Relaxed structures: P-4m2 InGaAs2(100) [zincblende (110)] on F-43m LiZnN(110)

2 cells of InGaAs2(100) on 3 of LiZnN(110), with [001] along [1-1-2]; the film is strained by +1.9% and +0.4% in the plane and −0.4% along its normal. The learned potential PET-MAD placed the film on the substrate, for up to three pairs of terminations. DFT then relaxed up to 6 Å on each side of the interface, with the rest of the substrate held and the rest of the film rigid, and the same atoms of each slab alone.

The interface (24 As, 12 Ga, 12 In, 39 Li, 39 N and 39 Zn atoms), relaxed in r2SCAN+rVV10:
165
Lattice="3.4364 4.8597 0 -6.8727 4.8597 0 0 0 60.48" pbc="T T F"
Li -0.003 0.002 7.392
Li -3.439 4.862 7.392
Li -0.003 4.862 7.392
N -1.715 3.62 7.75
N 1.721 3.62 7.75
N -1.715 8.48 7.75
Zn -3.436 2.649 7.908
Zn 0 2.649 7.908
Zn -3.436 7.509 7.908
Zn -5.156 4.84 9.348
Zn -1.72 4.84 9.348
Zn 1.717 4.84 9.348
N 0 1.207 9.373
N -3.436 6.067 9.373
N 0 6.067 9.373
Li -1.718 2.38 9.487
Li -5.154 7.239 9.487
Li -1.718 7.239 9.487
Li -0.001 0.005 11.106
Zn -3.436 2.446 11.145
Zn 0.001 2.446 11.145
N -5.154 3.646 11.135
N -1.717 3.645 11.135
N 1.719 3.645 11.135
Li -3.437 4.864 11.106
Li -0.001 4.864 11.106
Zn -3.436 7.306 11.145
N 0 1.215 12.832
Li -1.718 2.43 12.832
Li 1.718 2.43 12.832
Zn -5.154 4.86 12.832
Zn -1.718 4.86 12.832
Zn 1.718 4.86 12.832
N -3.436 6.075 12.832
N 0 6.075 12.832
Li -1.718 7.29 12.832
Li 0 0 14.55
Zn -3.436 2.43 14.55
Zn 0 2.43 14.55
N -5.154 3.645 14.55
N -1.718 3.645 14.55
N 1.718 3.645 14.55
Li -3.436 4.86 14.55
Li 0 4.86 14.55
Zn -3.436 7.29 14.55
N 0 1.215 16.268
Li -1.718 2.43 16.268
Li 1.718 2.43 16.268
Zn -5.154 4.86 16.268
Zn -1.718 4.86 16.268
Zn 1.718 4.86 16.268
N -3.436 6.075 16.268
N 0 6.075 16.268
Li -1.718 7.29 16.268
Li 0 0 17.986
Zn -3.436 2.43 17.986
Zn 0 2.43 17.986
N -5.154 3.645 17.986
N -1.718 3.645 17.986
N 1.718 3.645 17.986
Li -3.436 4.86 17.986
Li 0 4.86 17.986
Zn -3.436 7.29 17.986
N 0 1.215 19.705
Li -1.718 2.43 19.705
Li 1.718 2.43 19.705
Zn -5.154 4.86 19.705
Zn -1.718 4.86 19.705
Zn 1.718 4.86 19.705
N -3.436 6.075 19.705
N 0 6.075 19.705
Li -1.718 7.29 19.705
Li 0 0 21.423
Zn -3.436 2.43 21.423
Zn 0 2.43 21.423
N -5.155 3.645 21.423
N -1.718 3.645 21.423
N 1.718 3.645 21.423
Li -3.436 4.86 21.423
Li 0 4.86 21.423
Zn -3.436 7.29 21.423
N 0 1.215 23.141
Li -1.718 2.43 23.141
Li 1.718 2.43 23.141
Zn -5.154 4.86 23.141
Zn -1.718 4.86 23.141
Zn 1.718 4.86 23.141
N -3.436 6.075 23.141
N 0 6.075 23.141
Li -1.718 7.29 23.141
Li -0.005 0.008 24.84
Zn -0.033 2.462 24.84
N -5.15 3.646 24.822
Zn -3.398 7.3 24.839
Zn -0.006 7.29 24.825
N 1.73 3.647 24.863
N -1.74 3.659 24.894
Li -3.502 4.861 24.88
Li 0.07 4.861 24.892
N -0.018 1.231 26.481
Zn -1.719 4.984 26.489
Li -5.12 7.261 26.464
Li -1.607 7.347 26.545
Li -1.899 2.446 26.639
Zn -5.243 4.885 26.639
N 0.006 6.044 26.602
N -3.434 6.079 26.574
Zn 1.799 4.88 26.669
Zn -0.008 2.387 28.03
Zn -3.399 7.513 28.116
N -1.694 8.486 28.122
N 1.638 3.574 28.245
Li 0.013 4.863 28.335
Li -3.472 4.829 28.35
N -1.69 3.409 28.503
Zn -0.187 7.266 28.569
Li -5.744 4.596 29.601
Ga 1.53 3.396 30.204
As -1.074 3.678 30.343
As -3.948 6.2 30.417
Ga -1.33 6.163 30.442
As 2.6 4.668 32.213
In -5.007 4.852 32.438
In -1.725 2.236 32.464
As -0.864 7.185 32.6
Ga 1.821 3.639 34.392
As -0.684 3.693 34.404
Ga -1.687 5.984 34.524
As -4.169 6.172 34.501
In -1.65 2.379 36.512
As 2.59 4.73 36.512
In -5.086 4.809 36.512
As -0.847 7.16 36.512
Ga 1.78 3.604 38.567
As -0.719 3.715 38.567
Ga -1.656 6.034 38.567
As -4.155 6.144 38.567
In -1.65 2.379 40.622
As 2.59 4.73 40.622
In -5.086 4.809 40.622
As -0.847 7.16 40.622
Ga 1.78 3.604 42.677
As -0.719 3.715 42.677
Ga -1.656 6.034 42.677
As -4.155 6.144 42.677
In -1.65 2.379 44.732
As 2.59 4.73 44.732
In -5.086 4.809 44.732
As -0.847 7.16 44.732
Ga 1.78 3.604 46.787
As -0.719 3.715 46.787
Ga -1.656 6.034 46.787
As -4.155 6.144 46.787
In -1.66 2.377 48.827
As 2.572 4.716 48.847
In -5.096 4.807 48.827
As -0.865 7.146 48.847
Ga 1.791 3.607 50.949
As -0.712 3.713 50.913
Ga -1.646 6.037 50.949
As -4.149 6.143 50.913
In -1.901 2.042 52.505
In -5.337 4.472 52.505
As 2.456 4.555 53.13
As -0.981 6.985 53.13

The strained slab of P-4m2 InGaAs2(100) [zincblende (110)] alone (24 As, 12 Ga and 12 In atoms), relaxed in r2SCAN+rVV10:
48
Lattice="3.4364 4.8597 0 -6.8727 4.8597 0 0 0 38.4" pbc="T T F"
As -0.801 3.625 7.661
As -4.237 6.056 7.662
Ga 1.537 3.288 8.432
Ga -1.898 5.718 8.432
In -1.652 2.421 9.877
In -5.089 4.851 9.877
As 2.587 4.773 10.061
As -0.849 7.202 10.061
As -0.745 3.707 12.024
As -4.181 6.137 12.024
Ga 1.762 3.607 12.097
Ga -1.674 6.037 12.097
In -1.666 2.403 14.119
In -5.102 4.833 14.119
As 2.574 4.754 14.118
As -0.863 7.184 14.118
Ga 1.764 3.628 16.174
As -0.735 3.738 16.174
Ga -1.672 6.058 16.174
As -4.171 6.168 16.174
In -1.666 2.403 18.229
In -5.102 4.833 18.229
As 2.574 4.754 18.229
As -0.863 7.184 18.229
Ga 1.764 3.628 20.284
As -0.735 3.738 20.284
Ga -1.672 6.058 20.284
As -4.171 6.168 20.284
In -1.666 2.403 22.339
In -5.102 4.833 22.339
As 2.574 4.754 22.339
As -0.863 7.184 22.339
Ga 1.764 3.628 24.394
As -0.735 3.738 24.394
Ga -1.672 6.058 24.394
As -4.171 6.168 24.394
In -1.676 2.401 26.433
In -5.112 4.831 26.433
As 2.555 4.74 26.454
As -0.881 7.17 26.454
As -0.728 3.737 28.52
As -4.165 6.167 28.52
Ga 1.775 3.631 28.556
Ga -1.662 6.061 28.556
In -1.917 2.066 30.111
In -5.353 4.496 30.111
As 2.44 4.579 30.737
As -0.997 7.009 30.737

The interface (24 As, 12 Ga, 12 In, 39 Li, 39 N and 39 Zn atoms), relaxed in r2SCAN+rVV10:
165
Lattice="3.4364 4.8597 0 -6.8727 4.8597 0 0 0 60.48" pbc="T T F"
Li -0.003 0.002 7.328
Li -3.439 4.862 7.328
Li -0.003 4.862 7.328
N -1.715 3.62 7.686
N 1.721 3.62 7.686
N -1.715 8.48 7.686
Zn -3.436 2.649 7.844
Zn 0 2.649 7.844
Zn -3.436 7.509 7.844
N 0 1.207 9.309
Zn -5.156 4.84 9.284
Zn -1.72 4.84 9.284
Zn 1.717 4.84 9.284
N -3.436 6.067 9.309
N 0 6.067 9.309
Li -1.718 2.38 9.422
Li -5.154 7.239 9.422
Li -1.718 7.239 9.422
Li -0.001 0.005 11.042
Li -3.437 4.864 11.042
Li -0.001 4.864 11.042
Zn -3.436 2.446 11.081
Zn 0.001 2.446 11.081
N -5.154 3.646 11.071
N -1.717 3.645 11.071
N 1.719 3.645 11.071
Zn -3.436 7.306 11.081
N 0 1.215 12.768
Li -1.718 2.43 12.768
Li 1.718 2.43 12.768
Zn -5.154 4.86 12.768
Zn -1.718 4.86 12.768
Zn 1.718 4.86 12.768
N -3.436 6.075 12.768
N 0 6.075 12.768
Li -1.718 7.29 12.768
Li 0 0 14.486
Zn -3.436 2.43 14.486
Zn 0 2.43 14.486
N -5.154 3.645 14.486
N -1.718 3.645 14.486
N 1.718 3.645 14.486
Li -3.436 4.86 14.486
Li 0 4.86 14.486
Zn -3.436 7.29 14.486
N 0 1.215 16.204
Li -1.718 2.43 16.204
Li 1.718 2.43 16.204
Zn -5.154 4.86 16.204
Zn -1.718 4.86 16.204
Zn 1.718 4.86 16.204
N -3.436 6.075 16.204
N 0 6.075 16.204
Li -1.718 7.29 16.204
Li 0 0 17.922
Zn -3.436 2.43 17.922
Zn 0 2.43 17.922
N -5.154 3.645 17.922
N -1.718 3.645 17.922
N 1.718 3.645 17.922
Li -3.436 4.86 17.922
Li 0 4.86 17.922
Zn -3.436 7.29 17.922
N 0 1.215 19.64
Li -1.718 2.43 19.64
Li 1.718 2.43 19.64
Zn -5.154 4.86 19.64
Zn -1.718 4.86 19.64
Zn 1.718 4.86 19.64
N -3.436 6.075 19.64
N 0 6.075 19.64
Li -1.718 7.29 19.64
Li 0 0 21.359
Zn -3.436 2.43 21.359
Zn 0 2.43 21.359
N -5.155 3.645 21.359
N -1.718 3.645 21.359
N 1.718 3.645 21.359
Li -3.436 4.86 21.359
Li 0 4.86 21.359
Zn -3.436 7.29 21.359
N 0 1.215 23.077
Li -1.718 2.43 23.077
Li 1.718 2.43 23.077
Zn -5.154 4.86 23.077
Zn -1.718 4.86 23.077
Zn 1.718 4.86 23.077
N -3.436 6.075 23.077
N 0 6.075 23.077
Li -1.718 7.29 23.077
Li 0.001 0.01 24.848
Zn -3.428 2.447 24.759
Zn -0.002 2.432 24.791
N -1.724 3.637 24.772
N -5.135 3.657 24.783
N 1.709 3.658 24.833
Li -3.411 4.878 24.781
Li -0.039 4.86 24.806
Zn -3.431 7.323 24.755
Li -1.718 7.289 26.406
N 0.005 1.195 26.475
Li -1.749 2.402 26.466
Zn -5.054 4.897 26.537
N -0.049 6.048 26.525
N -3.402 6.117 26.471
Li -5.083 7.274 26.481
Zn -1.755 4.834 26.571
Zn 1.617 4.879 26.571
Zn 0.037 2.425 28.097
N -1.791 3.5 28.101
Li -3.417 9.702 28.132
N -5.15 3.745 28.171
Zn -3.289 7.202 28.191
Zn -0.086 7.311 28.158
N 1.808 3.491 28.276
Li -3.243 4.727 28.695
Li -0.381 4.728 28.762
In -1.304 1.848 30.118
As 1.887 4.033 30.169
As -1.71 6.283 30.181
In -2.232 8.783 30.394
Ga 1.099 2.77 32.264
Ga -2.241 5.257 32.319
As -4.746 5.363 32.325
As -1.389 2.939 32.434
As 1.965 3.895 34.328
As -1.494 6.363 34.391
In 1.121 6.371 34.407
In -2.283 8.868 34.357
Ga 1.149 2.781 36.418
As -1.35 2.891 36.418
Ga -2.287 5.211 36.418
As -4.787 5.321 36.418
As 1.958 3.907 38.473
As -1.478 6.337 38.473
In 1.155 6.416 38.473
In -2.281 8.846 38.473
Ga 1.149 2.781 40.528
As -1.35 2.891 40.528
Ga -2.287 5.211 40.528
As -4.787 5.321 40.528
As 1.958 3.907 42.583
As -1.478 6.337 42.583
In 1.155 6.416 42.583
In -2.281 8.846 42.583
Ga 1.149 2.781 44.638
As -1.35 2.891 44.638
Ga -2.287 5.211 44.638
As -4.787 5.321 44.638
As 1.958 3.907 46.693
As -1.478 6.337 46.693
In 1.155 6.416 46.694
In -2.281 8.846 46.694
Ga 1.147 2.759 48.721
Ga -2.289 5.189 48.721
As -1.361 2.856 48.781
As -4.797 5.286 48.781
As 1.97 3.919 50.757
As -1.467 6.349 50.757
In 1.172 6.433 50.935
In -2.264 8.863 50.935
Ga 0.93 2.451 52.4
Ga -2.506 4.881 52.4
As -1.417 2.778 53.152
As -4.853 5.207 53.152

The strained slab of P-4m2 InGaAs2(100) [zincblende (110)] alone (24 As, 12 Ga and 12 In atoms), relaxed in r2SCAN+rVV10:
48
Lattice="3.4364 4.8597 0 -6.8727 4.8597 0 0 0 38.4" pbc="T T F"
As 1.886 3.876 7.662
As -1.551 6.306 7.662
In 0.966 6.225 8.288
In -2.471 8.654 8.286
Ga 1.219 2.928 9.842
Ga -2.218 5.36 9.842
As -1.285 3.035 9.879
As -4.722 5.463 9.879
As 2 4.039 11.945
As -1.439 6.467 11.946
In -2.232 1.7 11.966
In -5.668 4.128 11.967
Ga 1.209 2.926 14.005
As -1.29 3.036 14.005
Ga -2.227 5.356 14.005
As -4.726 5.466 14.005
In -2.221 1.701 16.06
In -5.658 4.131 16.06
As 2.018 4.052 16.059
As -1.418 6.481 16.059
Ga 1.209 2.926 18.114
As -1.29 3.036 18.115
Ga -2.227 5.356 18.114
As -4.726 5.466 18.115
In -2.221 1.701 20.17
In -5.658 4.131 20.17
As 2.018 4.052 20.169
As -1.418 6.481 20.169
Ga 1.209 2.926 22.224
As -1.29 3.036 22.225
Ga -2.227 5.356 22.224
As -4.726 5.466 22.225
In -2.221 1.701 24.28
In -5.658 4.131 24.28
As 2.018 4.052 24.28
As -1.418 6.481 24.28
Ga 1.207 2.904 26.308
Ga -2.229 5.334 26.308
As -1.301 3.001 26.367
As -4.737 5.431 26.367
As 2.03 4.064 28.344
As -1.406 6.494 28.344
In -2.204 1.718 28.521
In -5.641 4.148 28.521
Ga 0.99 2.596 29.987
Ga -2.447 5.026 29.987
As -1.357 2.922 30.738
As -4.793 5.352 30.738
